Relaxed structures: Fm-3m NbC(100) on Fm-3m Cu(111)

8 cells of NbC(100) on 15 of Cu(111), with [010] along [3-41]; the film is strained by +3.6% and −0.3% in the plane and −0.3% along its normal. The learned potential PET-MAD placed the film on the substrate, for up to three pairs of terminations. DFT then relaxed up to 6 Å on each side of the interface, with the rest of the substrate held and the rest of the film rigid, and the same atoms of each slab alone.

The interface (48 C, 90 Cu and 48 Nb atoms), relaxed in r2SCAN+rVV10:
186
Lattice="-2.5239 8.7432 0 -8.8338 -2.1858 0 0 0 38.4" pbc="T T F"
Cu -7.571 -1.462 7.405
Cu -8.833 0.724 7.405
Cu -6.309 0.724 7.405
Cu -3.785 0.724 7.405
Cu -1.261 0.724 7.405
Cu -10.095 2.909 7.405
Cu -7.571 2.909 7.405
Cu -5.047 2.909 7.405
Cu -2.523 2.909 7.405
Cu -8.833 5.095 7.405
Cu -6.309 5.095 7.405
Cu -3.785 5.095 7.405
Cu -7.571 7.281 7.405
Cu -5.047 7.281 7.405
Cu -2.523 7.281 7.405
Cu -8.834 -0.734 9.432
Cu -6.31 -0.734 9.432
Cu -3.786 -0.734 9.432
Cu -7.572 1.452 9.432
Cu -5.048 1.452 9.432
Cu -2.524 1.452 9.432
Cu -8.834 3.638 9.432
Cu -6.31 3.638 9.432
Cu -3.786 3.638 9.432
Cu -1.262 3.638 9.432
Cu -10.096 5.823 9.432
Cu -7.572 5.824 9.432
Cu -5.048 5.824 9.432
Cu -2.524 5.824 9.432
Cu -3.786 8.009 9.432
Cu -8.829 -2.184 11.465
Cu -7.567 0.002 11.465
Cu -5.043 0.002 11.465
Cu -2.519 0.002 11.465
Cu -8.829 2.188 11.465
Cu -6.305 2.188 11.465
Cu -3.781 2.188 11.465
Cu -1.257 2.188 11.465
Cu -10.091 4.374 11.465
Cu -7.567 4.374 11.465
Cu -5.043 4.374 11.465
Cu -2.519 4.374 11.465
Cu -8.829 6.559 11.465
Cu -6.305 6.559 11.465
Cu -3.781 6.559 11.465
Cu -7.554 -1.464 13.512
Cu -8.826 0.75 13.501
Cu -6.297 0.723 13.507
Cu -1.264 0.747 13.477
Cu -10.074 2.901 13.536
Cu -7.565 2.917 13.512
Cu -5.032 2.913 13.506
Cu -8.808 5.095 13.534
Cu -6.318 5.091 13.504
Cu -3.768 5.097 13.511
Cu -5.061 7.284 13.48
Cu -2.5 7.277 13.512
Cu -3.753 0.715 13.572
Cu -2.494 2.9 13.559
Cu -7.541 7.277 13.556
Cu -3.824 8.04 15.42
Cu -8.858 -0.687 15.463
Cu -7.575 1.482 15.533
Cu -5.037 1.455 15.537
Cu -6.324 3.642 15.536
Cu -3.755 3.636 15.549
Cu -5.091 5.835 15.472
Cu -6.28 -0.746 15.552
Cu -8.842 3.652 15.624
Cu -10.044 5.804 15.573
Cu -2.473 5.805 15.571
Cu -3.754 -0.739 15.732
Cu -2.49 1.441 15.732
Cu -1.262 3.641 15.693
Cu -7.568 5.84 15.682
Cu -0.063 0.017 17.324
Cu -3.822 6.615 17.332
Cu -7.614 -0.017 17.436
Cu -5.047 4.422 17.455
Cu -5.089 0.073 17.637
Cu -6.316 2.192 17.563
Cu -3.859 2.198 17.622
Cu -7.559 4.32 17.646
Cu -8.771 2.216 17.665
Cu -1.18 2.238 17.841
Cu -2.634 4.368 17.782
Cu -6.311 6.467 17.822
Cu -8.885 6.663 17.801
Cu -2.488 -0.022 17.914
Cu -10.2 4.432 17.875
C -4.93 1.352 19.72
C -7.792 3.005 19.715
C -6.511 -1.398 19.825
C -9.38 0.259 19.836
C -3.338 4.1 19.813
C -6.206 5.755 19.824
Nb -8.707 -1.903 19.931
C -2.12 -0.266 19.89
Nb -7.137 0.831 19.941
Nb -5.579 3.53 19.943
C -10.595 4.626 19.877
Nb -4.003 6.25 19.931
Nb -4.318 -0.819 20.041
Nb -2.743 1.911 20.042
Nb -9.983 2.454 20.037
Nb -8.405 5.179 20.037
C -8.725 -1.92 22.079
Nb -6.58 -1.335 22.122
C -4.309 -0.826 22.125
Nb -2.032 -0.32 22.112
Nb -9.293 0.229 22.117
C -7.148 0.814 22.084
Nb -5.001 1.394 22.128
C -2.731 1.906 22.125
C -9.988 2.453 22.122
Nb -7.718 2.963 22.123
C -5.571 3.545 22.085
Nb -3.425 4.128 22.124
Nb -10.685 4.676 22.118
C -8.41 5.185 22.122
Nb -6.137 5.697 22.119
C -3.993 6.277 22.08
Nb -8.725 -1.912 24.326
C -6.515 -1.377 24.34
Nb -4.31 -0.825 24.304
C -2.106 -0.278 24.342
C -9.36 0.27 24.339
Nb -7.15 0.822 24.316
C -4.94 1.362 24.335
Nb -2.731 1.907 24.304
Nb -9.979 2.449 24.304
C -7.78 2.998 24.333
Nb -5.577 3.541 24.315
C -3.359 4.089 24.339
C -10.612 4.637 24.343
Nb -8.399 5.179 24.303
C -6.205 5.736 24.338
Nb -4.003 6.273 24.325
C -8.725 -1.919 26.565
Nb -6.517 -1.373 26.565
C -4.309 -0.826 26.565
Nb -2.1 -0.28 26.565
Nb -9.356 0.267 26.565
C -7.148 0.813 26.565
Nb -4.939 1.36 26.565
C -2.731 1.906 26.565
C -9.987 2.453 26.565
Nb -7.779 2.999 26.565
C -5.571 3.546 26.565
Nb -3.362 4.092 26.565
Nb -10.618 4.638 26.565
C -8.41 5.185 26.565
Nb -6.202 5.731 26.565
C -3.993 6.278 26.565
Nb -8.725 -1.918 28.755
C -6.516 -1.373 28.815
Nb -4.308 -0.825 28.755
C -2.1 -0.281 28.815
C -9.356 0.266 28.815
Nb -7.147 0.814 28.755
C -4.939 1.359 28.815
Nb -2.73 1.907 28.755
Nb -9.987 2.453 28.755
C -7.778 2.998 28.815
Nb -5.57 3.546 28.755
C -3.362 4.091 28.815
C -10.618 4.638 28.815
Nb -8.409 5.185 28.755
C -6.201 5.73 28.815
Nb -3.992 6.278 28.755
Nb -6.517 -1.371 30.865
Nb -2.1 -0.278 30.865
Nb -9.356 0.268 30.865
Nb -4.939 1.361 30.865
Nb -7.779 3 30.865
Nb -3.362 4.093 30.865
Nb -10.618 4.64 30.865
Nb -6.202 5.733 30.865
C -8.724 -1.921 31.066
C -4.307 -0.828 31.066
C -7.146 0.812 31.066
C -2.729 1.905 31.066
C -9.986 2.451 31.066
C -5.569 3.544 31.066
C -8.408 5.183 31.066
C -3.991 6.276 31.066

The strained slab of Fm-3m NbC(100) alone (48 C and 48 Nb atoms), relaxed in r2SCAN+rVV10:
96
Lattice="-2.5239 8.7432 0 -8.8338 -2.1858 0 0 0 25.6" pbc="T T F"
C -6.53 -1.362 7.205
C -2.114 -0.269 7.205
C -9.37 0.278 7.205
C -4.953 1.371 7.205
C -7.792 3.01 7.205
C -3.376 4.103 7.205
C -10.632 4.649 7.205
C -6.215 5.742 7.205
Nb -8.739 -1.908 7.369
Nb -4.322 -0.815 7.369
Nb -7.161 0.824 7.369
Nb -2.744 1.917 7.369
Nb -10.001 2.464 7.369
Nb -5.584 3.557 7.369
Nb -8.423 5.196 7.369
Nb -4.006 6.289 7.369
C -8.739 -1.908 9.431
C -4.322 -0.815 9.431
C -7.161 0.825 9.431
C -2.744 1.918 9.431
C -10.001 2.464 9.431
C -5.584 3.557 9.431
C -8.423 5.196 9.431
C -4.006 6.289 9.431
Nb -6.53 -1.361 9.486
Nb -2.113 -0.268 9.486
Nb -9.37 0.278 9.486
Nb -4.953 1.371 9.486
Nb -7.792 3.01 9.486
Nb -3.375 4.103 9.486
Nb -10.632 4.65 9.486
Nb -6.215 5.742 9.486
Nb -8.739 -1.907 11.65
Nb -4.322 -0.814 11.65
Nb -7.162 0.825 11.65
Nb -2.745 1.918 11.65
Nb -10.001 2.464 11.65
Nb -5.584 3.557 11.65
Nb -8.424 5.197 11.65
Nb -4.007 6.289 11.65
C -6.531 -1.361 11.697
C -2.114 -0.268 11.697
C -9.37 0.278 11.697
C -4.953 1.371 11.697
C -7.793 3.01 11.697
C -3.376 4.103 11.697
C -10.632 4.65 11.697
C -6.215 5.743 11.697
C -8.739 -1.908 13.918
Nb -6.53 -1.361 13.918
C -4.322 -0.815 13.918
Nb -2.113 -0.268 13.918
Nb -9.37 0.278 13.918
C -7.161 0.824 13.918
Nb -4.953 1.371 13.918
C -2.744 1.917 13.918
C -10.001 2.464 13.918
Nb -7.792 3.01 13.918
C -5.584 3.557 13.918
Nb -3.375 4.103 13.918
Nb -10.632 4.65 13.918
C -8.423 5.196 13.918
Nb -6.215 5.742 13.918
C -4.006 6.289 13.918
Nb -8.738 -1.907 16.108
Nb -4.321 -0.814 16.108
Nb -7.16 0.825 16.108
Nb -2.744 1.918 16.108
Nb -10 2.465 16.108
Nb -5.583 3.557 16.108
Nb -8.422 5.197 16.108
Nb -4.006 6.29 16.108
C -6.53 -1.362 16.168
C -2.113 -0.269 16.168
C -9.369 0.277 16.168
C -4.952 1.37 16.168
C -7.792 3.009 16.168
C -3.375 4.102 16.168
C -10.631 4.649 16.168
C -6.214 5.742 16.168
Nb -6.53 -1.36 18.218
Nb -2.113 -0.267 18.218
Nb -9.37 0.279 18.218
Nb -4.953 1.372 18.218
Nb -7.792 3.012 18.218
Nb -3.375 4.104 18.218
Nb -10.632 4.651 18.218
Nb -6.215 5.744 18.218
C -8.737 -1.909 18.419
C -4.32 -0.816 18.419
C -7.16 0.823 18.419
C -2.743 1.916 18.419
C -9.999 2.462 18.419
C -5.582 3.555 18.419
C -8.421 5.194 18.419
C -4.005 6.287 18.419
